Relaxed crystal structures

WTe2 (Pnma), relaxed in r2SCAN:
{"group": "Pnma", "cell": {"a": 6.304, "b": 3.512, "c": 15.097}, "sites": [["W", "4c", 0.1778, 0.25, 0.0069], ["Te", "4c", 0.0737, 0.25, 0.4033], ["Te", "4c", 0.4193, 0.25, 0.6374]]}

WSi2 (Cccm), no spin, relaxed in r2SCAN:
{"group": "Cccm", "cell": {"a": 4.522, "b": 7.86, "c": 18.1}, "sites": [["W", "4a", 0, 0, 0.25], ["W", "4c", 0, 0, 0], ["W", "8k", 0.25, 0.25, 0.1258], ["Si", "8h", 0, 0.3359, 0.25], ["Si", "8l", 0.0039, 0.3319, 0], ["Si", "16m", 0.2525, 0.582, 0.1255]]}

WSi2 (Cccm), relaxed in r2SCAN:
{"group": "Cccm", "cell": {"a": 4.521, "b": 7.86, "c": 18.101}, "sites": [["W", "4a", 0, 0, 0.25], ["W", "4c", 0, 0, 0], ["W", "8k", 0.25, 0.25, 0.1258], ["Si", "8h", 0, 0.3359, 0.25], ["Si", "8l", 0.0038, 0.3319, 0], ["Si", "16m", 0.2525, 0.582, 0.1255]]}

WGe2 (Pnma), no spin, relaxed in r2SCAN:
{"group": "Pnma", "cell": {"a": 6.378, "b": 3.466, "c": 8.538}, "sites": [["W", "4c", 0.2485, 0.25, 0.3294], ["Ge", "4c", 0.0645, 0.25, 0.6315], ["Ge", "4c", 0.1337, 0.25, 0.0402]]}

WSi2 (P2/m), relaxed in r2SCAN:
{"group": "P2/m", "cell": {"a": 4.537, "b": 13.571, "c": 4.527, "beta": 120.12}, "sites": [["W", "1a", 0, 0, 0], ["W", "2j", 0.5, 0.1677, 0], ["W", "2i", 0, 0.3338, 0], ["W", "1f", 0, 0.5, 0.5], ["Si", "2m", 0.3357, 0, 0.6718], ["Si", "4o", 0.8346, 0.1674, 0.6703], ["Si", "4o", 0.3343, 0.3335, 0.6639], ["Si", "2n", 0.3307, 0.5, 0.167]]}

WSi2 (P6222), relaxed in r2SCAN:
{"group": "P6_222", "cell": {"a": 4.527, "c": 13.572}, "sites": [["W", "3a", 0, 0, 0], ["W", "3d", 0.5, 0, 0.5], ["Si", "6i", 0.3347, 0.6694, 0], ["Si", "6j", 0.1653, 0.3306, 0.5]]}

WSi2 (P6222), no spin, relaxed in r2SCAN:
{"group": "P6_222", "cell": {"a": 4.53, "c": 20.349}, "sites": [["W", "3d", 0.5, 0, 0.5], ["W", "6f", 0.5, 0, 0.2774], ["Si", "6j", 0.1646, 0.3292, 0.5], ["Si", "12k", 0.164, 0.3347, 0.2774]]}

WSi2 (C222), relaxed in r2SCAN:
{"group": "C222", "cell": {"a": 4.534, "b": 7.832, "c": 18.101}, "sites": [["W", "2a", 0, 0, 0], ["W", "4j", 0, 0.5, 0.1257], ["W", "4i", 0, 0, 0.2502], ["W", "4k", 0.25, 0.25, 0.3748], ["W", "2d", 0, 0, 0.5], ["Si", "4g", 0, 0.3359, 0], ["Si", "8l", 0.0005, 0.8352, 0.1255], ["Si", "8l", -0.0025, 0.3318, 0.2501], ["Si", "8l", 0.2521, 0.5828, 0.375], ["Si", "4h", 0, 0.3346, 0.5]]}

WSi2 (C222), relaxed in PBEsol:
{"group": "C222", "cell": {"a": 4.524, "b": 7.845, "c": 22.574}, "sites": [["W", "2b", 0, 0.5, 0], ["W", "4i", 0, 0, 0.0999], ["W", "4k", 0.25, 0.25, 0.1995], ["W", "4i", 0, 0, 0.3001], ["W", "4k", 0.25, 0.25, 0.4007], ["W", "2d", 0, 0, 0.5], ["Si", "4g", 0, 0.8344, 0], ["Si", "8l", -0.0034, 0.3329, 0.1], ["Si", "8l", 0.2525, 0.5827, 0.1997], ["Si", "8l", 0.0032, 0.3323, 0.3], ["Si", "8l", 0.2521, 0.5823, 0.4004], ["Si", "4h", 0, 0.3359, 0.5]]}

WSi2 (F222), no spin, relaxed in r2SCAN:
{"group": "F222", "cell": {"a": 4.535, "b": 7.829, "c": 40.743}, "sites": [["W", "4a", 0, 0, 0], ["W", "8h", 0.25, 0.25, 0.0556], ["W", "8g", 0, 0, 0.1109], ["W", "8g", 0, 0, 0.2221], ["W", "8g", 0, 0, 0.3338], ["Si", "8f", 0, 0.3346, 0], ["Si", "16k", 0.2521, 0.5828, 0.0555], ["Si", "16k", -0.0026, 0.3318, 0.111], ["Si", "16k", 0, 0.3356, 0.2222], ["Si", "16k", -0.0005, 0.3349, 0.3336]]}

WSi2 (C222), relaxed in r2SCAN:
{"group": "C222", "cell": {"a": 4.524, "b": 7.852, "c": 22.629}, "sites": [["W", "2b", 0, 0.5, 0], ["W", "4i", 0, 0, 0.0998], ["W", "4k", 0.25, 0.25, 0.1995], ["W", "4i", 0, 0, 0.3001], ["W", "4k", 0.25, 0.25, 0.4007], ["W", "2d", 0, 0, 0.5], ["Si", "4g", 0, 0.8346, 0], ["Si", "8l", -0.0033, 0.3329, 0.1], ["Si", "8l", 0.253, 0.5826, 0.1996], ["Si", "8l", 0.0038, 0.332, 0.3], ["Si", "8l", 0.2525, 0.582, 0.4004], ["Si", "4h", 0, 0.3359, 0.5]]}
